Relaxed crystal structures

Mn5B6 (Cmmm), relaxed in revTPSS:
{"group": "Cmmm", "cell": {"a": 2.94, "b": 20.142, "c": 2.944}, "sites": [["Mn", "2a", 0, 0, 0], ["Mn", "4i", 0, 0.3835, 0], ["Mn", "4j", 0, 0.1969, 0.5], ["B", "4i", 0, 0.2761, 0], ["B", "4j", 0, 0.0897, 0.5], ["B", "4j", 0, 0.458, 0.5]]}
